Relaxed point defects in Ti3O3N2 (Cmcm)

Each is one defect in a periodic cell, named by the atoms that it adds and removes. Nearby atoms may have rearranged, and its site needn't be the most stable one. Unless it was free, the lattice is the bulk crystal's, which may come from another functional.

Ti in place of one N atom (N19O30Ti31, charge +7), loosely relaxed in r2SCAN:
80
Lattice="0 -9.7488 0 0 0 9.8323 -9.5342 -4.8744 0" pbc="T T T"
Ti -7.411 -11.178 0.527
Ti -3.759 -11.125 0.497
Ti -5.779 -6.251 0.492
Ti -2.13 -6.301 0.529
Ti -0.001 -1.436 0.521
N -5.67 -11.566 0.726
N -3.87 -6.694 0.727
N -7.655 -6.797 0.794
N -1.88 -1.915 0.801
O -9.533 -14.094 1.033
O -3.822 -9.302 1.114
O -5.701 -4.429 1.111
O -8.113 -9.435 1.242
O -1.439 -4.552 1.246
O -7.723 -12.252 2.21
O -1.815 -7.369 2.229
Ti -3.761 -7.871 2.448
O -5.653 -7.355 2.444
Ti -5.78 -2.991 2.446
O -3.883 -2.474 2.446
Ti -0.004 -8.09 2.522
Ti -7.482 -7.727 2.505
Ti -2.058 -2.851 2.501
O -0.001 -2.634 2.582
Ti -9.531 -9.644 2.708
N -9.531 -11.289 3.712
O -7.847 -9.283 3.712
O -3.785 -9.311 3.743
O -5.745 -4.436 3.737
O -1.682 -4.41 3.712
O -9.532 -14.181 3.819
N -5.791 -11.615 4.099
N -7.588 -6.725 4.149
N -3.749 -6.739 4.101
N -1.949 -1.851 4.151
Ti -3.877 -11.135 4.387
Ti -5.658 -6.26 4.386
Ti -1.938 -6.282 4.448
Ti -0.005 -1.504 4.376
Ti -7.6 -11.155 4.456
Ti -3.778 -8.382 5.446
Ti -5.756 -3.511 5.439
Ti -7.574 -8.312 5.523
Ti -1.962 -3.44 5.524
N -7.697 -12.701 5.636
Ti 0.001 -8.488 5.629
N -9.532 -7.875 5.637
N -5.673 -7.87 5.65
N -1.833 -7.827 5.633
N -3.859 -2.999 5.646
O -7.58 -10.153 6.067
O -3.834 -10.189 6.071
O -5.7 -5.316 6.068
O -1.946 -5.282 6.067
O -0.003 -0.487 6.116
Ti -9.526 -6.9 7.342
O -5.762 -12.241 7.384
Ti -3.843 -11.694 7.367
Ti -7.605 -11.63 7.404
O -7.615 -7.412 7.363
O -3.766 -7.366 7.387
O 0 -7.385 7.362
Ti -5.679 -6.818 7.365
Ti -1.907 -6.751 7.401
O -1.92 -2.542 7.36
O -3.707 -10.19 8.635
O -5.836 -5.313 8.634
O -0.008 -0.52 8.616
O -7.504 -10.153 8.68
O -2.03 -5.277 8.679
Ti 0 -8.521 9.067
N -5.719 -7.882 9.08
N -3.81 -3.005 9.088
N 0.001 -2.989 9.069
N -7.726 -12.661 9.153
Ti -3.842 -8.388 9.248
N -1.805 -7.783 9.163
Ti -7.658 -8.374 9.274
Ti -5.688 -3.513 9.251
Ti -1.875 -3.5 9.276

Ti in place of one N atom (N19O30Ti31, charge +2, atomic moments summing to 0.9 μB), loosely relaxed in r2SCAN:
80
Lattice="0 -9.7488 0 0 0 9.8323 -9.5342 -4.8744 0" pbc="T T T"
Ti -7.576 -11.197 0.55
Ti -3.812 -11.153 0.495
Ti -5.737 -6.287 0.494
Ti -1.956 -6.326 0.549
Ti -0.015 -1.387 0.502
N -5.722 -11.591 0.734
N -3.818 -6.724 0.737
N -7.64 -6.774 0.761
N -1.9 -1.902 0.761
O -9.472 -14.205 1.092
O -3.8 -9.325 1.134
O -5.703 -4.444 1.134
O -8.025 -9.377 1.238
O -1.529 -4.504 1.233
O -7.637 -12.237 2.34
O -1.899 -7.373 2.341
Ti -0.005 -7.872 2.361
Ti -3.784 -7.847 2.426
O -5.701 -7.351 2.442
Ti -5.755 -2.97 2.437
O -3.841 -2.47 2.445
Ti -7.57 -7.73 2.464
Ti -1.966 -2.859 2.457
O -0.007 -2.563 2.499
Ti -9.527 -9.833 2.68
O -7.85 -9.31 3.726
O -3.808 -9.322 3.746
O -0.004 -9.31 3.703
O -5.728 -4.449 3.743
O -1.657 -4.436 3.726
N -9.531 -11.477 4.002
N -5.741 -11.631 4.128
N -7.616 -6.734 4.146
N -3.799 -6.749 4.119
N -1.927 -1.866 4.15
Ti -3.837 -11.15 4.385
Ti -9.531 -6.267 4.39
Ti -5.695 -6.277 4.393
Ti -1.953 -6.296 4.449
Ti -7.591 -11.167 4.455
Ti -9.532 -13.202 5.327
Ti -3.8 -8.377 5.438
Ti -5.732 -3.498 5.431
Ti -7.613 -8.326 5.499
Ti -1.918 -3.447 5.493
N -7.638 -12.742 5.682
N -9.532 -7.859 5.657
N -5.706 -7.886 5.655
N -1.889 -7.864 5.671
N -3.824 -3.011 5.661
O -7.587 -10.164 6.094
O -3.821 -10.199 6.072
O -9.519 -5.293 6.05
O -5.704 -5.326 6.07
O -1.97 -5.292 6.085
Ti -9.531 -6.811 7.324
O -9.531 -12.178 7.39
O -5.73 -12.216 7.391
Ti -7.624 -11.675 7.4
Ti -3.835 -11.705 7.372
O -7.625 -7.369 7.356
O -3.799 -7.351 7.382
Ti -5.687 -6.822 7.378
Ti -1.89 -6.799 7.394
O -1.908 -2.509 7.354
O -3.78 -10.199 8.647
O -5.769 -5.321 8.647
O -0.084 -0.473 8.625
O -7.577 -10.18 8.708
O -1.937 -5.31 8.695
N -9.529 -7.876 9.025
N -7.668 -12.725 9.119
N -5.728 -7.888 9.075
N -1.869 -7.849 9.114
N -3.8 -3.023 9.077
Ti -0.002 -8.424 9.161
Ti -7.679 -8.366 9.272
Ti -3.814 -8.361 9.279
Ti -5.71 -3.489 9.29
Ti -1.862 -3.503 9.267

Ti in place of one N atom (N19O30Ti31, charge +4, atomic moments summing to 0.9 μB), loosely relaxed in r2SCAN:
80
Lattice="0 -9.7488 0 0 0 9.8323 -9.5342 -4.8744 0" pbc="T T T"
Ti -7.529 -11.187 0.542
Ti -3.797 -11.146 0.498
Ti -5.745 -6.272 0.498
Ti -2.009 -6.308 0.537
Ti -0.003 -1.399 0.528
N -5.707 -11.597 0.73
N -3.832 -6.728 0.728
N -7.638 -6.793 0.755
N -1.898 -1.912 0.756
O -9.515 -14.188 1.093
O -3.802 -9.317 1.131
O -5.726 -4.44 1.136
O -8.062 -9.385 1.241
O -1.507 -4.506 1.233
O -7.661 -12.182 2.336
O -1.881 -7.324 2.334
Ti -0.014 -7.904 2.4
Ti -3.781 -7.842 2.426
O -5.695 -7.346 2.439
Ti -5.764 -2.961 2.436
Ti -1.983 -2.87 2.449
O -3.843 -2.466 2.438
Ti -7.554 -7.746 2.46
O -0.002 -2.51 2.48
Ti -9.53 -9.855 2.668
O -7.894 -9.321 3.708
O -3.804 -9.319 3.743
O -5.723 -4.442 3.742
O -1.61 -4.447 3.703
O -9.525 -14.176 3.752
N -9.531 -11.452 3.98
N -5.74 -11.627 4.131
N -7.614 -6.756 4.146
N -3.799 -6.751 4.128
N -1.925 -1.888 4.146
Ti -3.836 -11.146 4.381
Ti -5.699 -6.27 4.386
Ti -0.003 -1.41 4.362
Ti -7.571 -11.176 4.473
Ti -1.971 -6.304 4.472
Ti -9.53 -13.265 5.426
Ti -3.822 -8.391 5.436
Ti -5.714 -3.513 5.436
Ti -7.626 -8.32 5.501
Ti -1.91 -3.446 5.5
N -7.651 -12.72 5.661
N -5.706 -7.884 5.655
N -9.532 -7.846 5.657
N -1.876 -7.847 5.651
N -3.826 -3.011 5.653
O -7.557 -10.159 6.082
O -3.811 -10.204 6.072
O -9.533 -5.293 6.064
O -5.724 -5.327 6.071
O -1.99 -5.288 6.075
Ti -9.526 -6.821 7.338
O -9.531 -12.204 7.378
O -5.739 -12.23 7.382
Ti -7.615 -11.656 7.409
Ti -3.836 -11.703 7.369
O -7.622 -7.382 7.36
O -3.789 -7.361 7.38
Ti -5.681 -6.825 7.373
Ti -1.892 -6.786 7.408
O -1.909 -2.517 7.357
O -3.765 -10.2 8.643
O -5.772 -5.322 8.645
O -0.031 -0.481 8.631
O -7.568 -10.175 8.698
O -1.949 -5.304 8.683
N 0.001 -2.991 9.035
N -7.675 -12.702 9.127
N -5.727 -7.89 9.074
N -1.856 -7.827 9.127
N -3.805 -3.02 9.081
Ti -9.532 -13.325 9.155
Ti -7.674 -8.364 9.261
Ti -3.832 -8.378 9.266
Ti -5.702 -3.503 9.28
Ti -1.867 -3.496 9.262

Ti in place of one N atom (N19O30Ti31, charge +6, atomic moments summing to 0.7 μB), loosely relaxed in r2SCAN:
80
Lattice="0 -9.7488 0 0 0 9.8323 -9.5342 -4.8744 0" pbc="T T T"
Ti -7.442 -11.166 0.537
Ti -3.767 -11.127 0.501
Ti -5.769 -6.252 0.497
Ti -2.098 -6.289 0.535
Ti 0 -1.424 0.52
N -5.685 -11.569 0.73
N -3.854 -6.698 0.729
N -7.651 -6.778 0.782
N -1.885 -1.9 0.787
O -9.532 -14.092 1.037
O -3.826 -9.302 1.119
O -5.702 -4.427 1.12
O -8.043 -9.392 1.229
O -1.502 -4.517 1.232
O -7.69 -12.238 2.26
O -1.846 -7.358 2.273
Ti -3.772 -7.861 2.448
O -5.67 -7.341 2.44
Ti -5.769 -2.978 2.449
O -3.865 -2.458 2.44
Ti -0.005 -8.037 2.509
Ti -7.513 -7.74 2.485
Ti -2.024 -2.863 2.481
O -0.002 -2.617 2.54
Ti 0 -4.879 2.66
O -7.856 -9.311 3.699
O -3.792 -9.316 3.744
O -5.732 -4.44 3.741
O -1.671 -4.435 3.702
O -9.528 -14.178 3.799
N -9.532 -11.366 3.839
N -5.77 -11.623 4.115
N -7.601 -6.741 4.147
N -3.771 -6.749 4.115
N -1.938 -1.868 4.149
Ti -3.86 -11.142 4.383
Ti -5.677 -6.268 4.385
Ti -0.005 -1.488 4.37
Ti -7.593 -11.168 4.464
Ti -1.946 -6.294 4.457
Ti -3.796 -8.385 5.444
Ti -5.739 -3.513 5.438
Ti -7.592 -8.323 5.504
Ti -1.947 -3.45 5.503
Ti 0.001 -8.461 5.575
N -9.532 -7.872 5.637
N -1.851 -7.839 5.649
N -3.844 -3.006 5.65
N -7.678 -12.714 5.654
N -5.688 -7.878 5.654
O -7.577 -10.159 6.072
O -3.827 -10.196 6.07
O -5.714 -5.322 6.069
O -1.956 -5.289 6.071
O -0.004 -0.468 6.097
Ti -9.525 -6.886 7.334
O -5.753 -12.234 7.388
Ti -3.836 -11.696 7.366
Ti -7.603 -11.636 7.407
O -7.619 -7.405 7.357
O -3.775 -7.36 7.388
O 0.001 -7.371 7.359
Ti -5.686 -6.819 7.365
Ti -1.908 -6.76 7.403
O -1.916 -2.535 7.357
O -3.718 -10.188 8.638
O -5.818 -5.31 8.639
O -0.005 -0.509 8.611
O -7.523 -10.154 8.684
O -2.01 -5.279 8.681
Ti 0 -8.508 9.069
N -9.533 -7.855 9.063
N -5.72 -7.881 9.08
N -3.811 -3.004 9.088
N -7.72 -12.666 9.155
N -1.813 -7.79 9.162
Ti -7.656 -8.363 9.272
Ti -3.838 -8.381 9.256
Ti -5.694 -3.504 9.264
Ti -1.877 -3.489 9.27

O in place of one N atom (N39O61Ti60, charge +1), loosely relaxed in r2SCAN:
160
Lattice="7.6273 9.7488 0 -7.6273 0 -9.8323 -3.8137 9.7488 9.8323" pbc="T T T"
N -1.908 7.883 -9.072
O 0.001 10.212 -8.693
O -5.738 2.46 -7.404
Ti -1.912 6.816 -7.374
O -3.815 7.329 -7.379
O -0.001 7.339 -7.379
Ti -7.625 1.913 -7.307
O -5.725 5.318 -6.082
O -1.913 5.314 -6.079
O -3.806 10.194 -6.086
O 0 10.199 -6.09
N -7.625 2.997 -5.671
N -3.819 3.004 -5.679
N -5.721 7.88 -5.678
N -1.908 7.878 -5.676
Ti -5.712 3.49 -5.437
Ti -1.906 3.483 -5.443
Ti 0 8.341 -5.431
Ti -3.813 8.355 -5.444
Ti -1.911 13.237 -5.44
Ti -3.812 1.397 -4.391
Ti -5.721 6.282 -4.396
Ti -1.911 6.278 -4.393
Ti -3.813 11.148 -4.389
Ti 0.002 11.156 -4.365
N -1.908 1.881 -4.161
N -7.628 6.756 -4.163
N -3.814 6.757 -4.161
N 0 6.76 -4.162
N -1.907 11.631 -4.156
N 1.911 11.633 -4.156
O -5.709 4.444 -3.754
O -1.901 4.441 -3.751
O -3.814 9.319 -3.758
O 0.002 9.321 -3.759
O 3.815 9.315 -3.759
O -1.91 14.19 -3.757
O -3.807 2.422 -2.452
Ti -1.902 2.941 -2.46
O -9.535 7.3 -2.465
O -5.721 7.306 -2.462
O -1.906 7.304 -2.46
O 1.908 7.302 -2.459
Ti -7.628 7.815 -2.466
Ti -3.812 7.817 -2.46
Ti 0.003 7.818 -2.456
Ti 3.816 7.813 -2.464
O -3.815 12.178 -2.458
O 0.003 12.175 -2.461
Ti -5.719 12.692 -2.462
Ti -1.909 12.693 -2.455
Ti 1.913 12.693 -2.456
O -5.729 4.445 -1.167
O -1.917 4.437 -1.161
O 1.921 4.44 -1.159
O -7.638 9.321 -1.171
O -3.812 9.32 -1.168
O 0.003 9.318 -1.168
O 3.827 9.317 -1.169
O -5.706 14.195 -1.168
O -1.907 14.195 -1.166
N -7.631 6.766 -0.759
N -3.814 6.756 -0.761
N 0 6.757 -0.764
N 3.817 6.762 -0.756
N -5.727 11.635 -0.756
N -1.906 11.633 -0.757
N 1.912 11.632 -0.754
N -3.813 16.524 -0.758
N -1.894 1.891 -0.737
Ti 0.001 1.347 -0.565
Ti -5.722 6.284 -0.529
Ti -1.907 6.277 -0.528
Ti 1.906 6.282 -0.525
Ti -7.628 11.141 -0.539
Ti 0 11.149 -0.526
Ti 3.811 11.136 -0.536
Ti -3.814 11.151 -0.527
Ti -5.716 16.032 -0.529
Ti -1.909 16.031 -0.526
Ti -1.953 3.482 0.526
Ti 1.954 3.487 0.525
Ti -7.626 8.362 0.524
Ti -3.813 8.359 0.52
Ti -0.002 8.357 0.522
Ti 3.814 8.359 0.527
Ti -5.712 13.238 0.52
Ti -1.903 13.237 0.525
Ti 1.897 13.237 0.521
Ti -3.815 18.103 0.54
O 0.002 3.009 0.772
N -5.72 7.882 0.754
N -1.907 7.873 0.752
N 1.906 7.876 0.755
N -7.639 12.773 0.752
N -3.813 12.757 0.755
N 0.002 12.755 0.756
N 3.825 12.772 0.751
N -1.907 17.633 0.76
O -1.875 5.311 1.161
O 1.872 5.313 1.164
O -7.623 10.203 1.157
O -3.813 10.194 1.16
O -0.005 10.191 1.16
O 3.804 10.199 1.16
O -5.72 15.069 1.161
O -1.908 15.069 1.161
O 1.904 15.068 1.158
O 5.742 12.207 2.426
Ti -5.721 6.818 2.452
Ti -1.905 6.815 2.455
Ti 1.901 6.82 2.457
O -3.813 7.326 2.454
O -0.001 7.336 2.454
Ti -7.629 11.691 2.464
Ti -3.816 11.694 2.453
Ti -0.001 11.691 2.459
Ti 3.814 11.693 2.464
O -5.728 12.202 2.451
O -1.907 12.204 2.455
O 1.914 12.2 2.451
Ti -1.906 16.568 2.456
O -0.001 17.083 2.452
O -1.901 5.315 3.749
O -7.635 10.191 3.748
O -3.816 10.19 3.746
O 0 10.192 3.75
O 1.907 15.063 3.747
O -1.905 15.064 3.752
N -5.72 7.876 4.153
N -1.907 7.875 4.154
N -3.816 12.752 4.152
N 0.002 12.753 4.155
N 3.822 12.753 4.152
N -1.907 17.626 4.156
Ti -3.814 8.355 4.383
Ti -0.002 8.359 4.387
Ti -1.908 13.231 4.388
Ti 1.906 13.23 4.388
Ti -0.001 18.1 4.387
Ti -1.904 6.276 5.437
Ti -3.815 11.15 5.43
Ti 0 11.149 5.438
Ti -1.903 16.024 5.438
Ti 1.904 16.024 5.431
N -1.908 11.63 5.671
N 1.907 11.631 5.672
N 0 16.501 5.671
N 3.813 16.5 5.67
O -3.814 9.314 6.072
O -0.002 9.318 6.075
O -1.914 14.19 6.081
O 1.903 14.19 6.075
O -3.814 12.163 7.377
O -0.005 12.175 7.377
Ti -1.907 12.691 7.368
O 1.907 17.05 7.37
Ti 3.816 17.558 7.353
O -3.812 9.332 8.653
N -1.92 11.642 9.091

N in place of one O atom (N41O59Ti60, charge -1), loosely relaxed in r2SCAN:
160
Lattice="7.6273 9.7488 0 -7.6273 0 -9.8323 -3.8137 9.7488 9.8323" pbc="T T T"
N -1.895 7.872 -9.081
O -0.002 10.192 -8.668
Ti -7.63 1.946 -7.373
O -5.723 2.452 -7.375
Ti -1.918 6.819 -7.371
O 0.001 7.334 -7.374
O -3.788 7.375 -7.373
O -5.721 5.309 -6.071
O -1.912 5.316 -6.079
O -3.81 10.19 -6.081
O -0.001 10.19 -6.081
N -7.629 3.003 -5.672
N -3.816 3.001 -5.674
N -5.706 7.876 -5.654
N -1.897 7.874 -5.665
Ti -5.722 3.486 -5.436
Ti -1.91 3.484 -5.44
Ti -3.811 8.349 -5.448
Ti 0.003 8.353 -5.43
Ti -1.91 13.236 -5.439
Ti -3.815 1.4 -4.391
Ti -5.718 6.284 -4.396
Ti -1.903 6.279 -4.388
Ti -3.816 11.144 -4.392
Ti -0.002 11.149 -4.393
N -1.909 1.881 -4.159
N -7.629 6.744 -4.165
N -3.806 6.752 -4.152
N -1.91 11.626 -4.158
N 1.906 11.626 -4.157
N 0.002 6.756 -4.146
O -1.903 4.44 -3.753
O -3.809 9.316 -3.753
O 0.002 9.319 -3.752
O 3.814 9.317 -3.752
O -5.714 4.439 -3.747
O -1.916 14.187 -3.749
O -3.815 2.428 -2.457
Ti -1.907 2.938 -2.454
O -9.538 7.307 -2.465
O -5.725 7.31 -2.464
O -1.905 7.311 -2.454
O 1.908 7.308 -2.45
Ti -7.63 7.821 -2.483
Ti -3.814 7.816 -2.459
Ti 3.814 7.816 -2.452
O -3.814 12.178 -2.457
O -0.001 12.178 -2.459
Ti -5.722 12.683 -2.459
Ti -1.906 12.686 -2.46
Ti 1.905 12.686 -2.458
Ti 0.002 7.822 -2.431
O -5.73 4.439 -1.163
O -1.915 4.44 -1.167
O 1.915 4.44 -1.169
O -7.631 9.318 -1.165
O -3.818 9.319 -1.165
O 0.003 9.314 -1.161
O 3.822 9.316 -1.161
O -5.715 14.187 -1.165
O -1.9 14.187 -1.162
N -1.909 1.878 -0.758
N -0.001 6.746 -0.75
N -7.633 6.757 -0.769
N -3.824 6.753 -0.765
N 3.822 6.752 -0.761
N -5.722 11.627 -0.758
N -1.906 11.625 -0.756
N 1.904 11.624 -0.756
N -3.812 16.502 -0.764
Ti -0.002 1.403 -0.523
Ti -5.727 6.28 -0.529
Ti -1.915 6.285 -0.522
Ti 1.911 6.285 -0.518
Ti -7.632 11.147 -0.527
Ti -3.812 11.148 -0.524
Ti -0.001 11.126 -0.526
Ti 3.811 11.147 -0.522
Ti -5.718 16.025 -0.525
Ti -1.905 16.025 -0.528
Ti -1.911 3.489 0.524
Ti 1.905 3.49 0.522
Ti 3.821 8.349 0.536
Ti -7.632 8.353 0.516
Ti -3.818 8.352 0.529
Ti -5.725 13.228 0.522
Ti -1.9 13.227 0.525
Ti 1.901 13.228 0.522
Ti -3.812 18.103 0.52
Ti 0.001 8.329 0.591
N -5.732 7.875 0.748
N -1.924 7.877 0.737
N 1.925 7.876 0.741
N -0.002 3.004 0.756
N 0 12.748 0.76
N -7.632 12.75 0.756
N -3.815 12.753 0.757
N 3.812 12.752 0.758
N -1.909 17.622 0.755
O -1.916 5.313 1.156
O 1.905 5.311 1.158
O -7.636 10.19 1.163
O -3.821 10.192 1.164
O -0.002 10.187 1.168
O 3.817 10.19 1.165
O -5.729 15.062 1.164
O -1.907 15.063 1.163
O 1.908 15.065 1.161
Ti -5.715 6.821 2.454
Ti -1.855 6.821 2.458
Ti 1.846 6.819 2.46
N -0.002 7.349 2.458
O -3.841 7.378 2.456
Ti -7.633 11.692 2.456
Ti -3.819 11.695 2.457
Ti -0.002 11.689 2.461
Ti 3.812 11.693 2.458
O -5.724 12.201 2.457
O -1.908 12.199 2.458
O 1.905 12.199 2.459
O 5.718 12.202 2.457
Ti -1.91 16.568 2.457
O -0.005 17.084 2.457
O -1.913 5.311 3.759
O -7.633 10.191 3.752
O -3.821 10.192 3.751
O -0.002 10.185 3.751
O -1.911 15.063 3.753
O 1.909 15.061 3.75
N -5.733 7.873 4.163
N -1.928 7.876 4.177
N -0.002 12.749 4.159
N 3.813 12.75 4.159
N -3.816 12.754 4.156
N -1.908 17.622 4.16
Ti -0.003 8.325 4.328
Ti -3.821 8.351 4.382
Ti -1.905 13.227 4.392
Ti 1.902 13.225 4.394
Ti -0.005 18.103 4.394
Ti -1.913 6.283 5.436
Ti -0.003 11.125 5.444
Ti -3.816 11.15 5.437
Ti -1.91 16.025 5.444
Ti 1.901 16.025 5.436
N -1.908 11.625 5.672
N 1.903 11.623 5.675
N -0.005 16.502 5.679
N 3.802 16.501 5.676
O -3.822 9.319 6.078
O -0.003 9.312 6.078
O -1.907 14.188 6.078
O 1.899 14.186 6.079
O -3.815 12.18 7.373
O -0.002 12.176 7.375
Ti -1.906 12.688 7.373
O 1.906 17.055 7.374
Ti 3.813 17.566 7.368
O -3.813 9.318 8.667
N -1.909 11.628 9.073
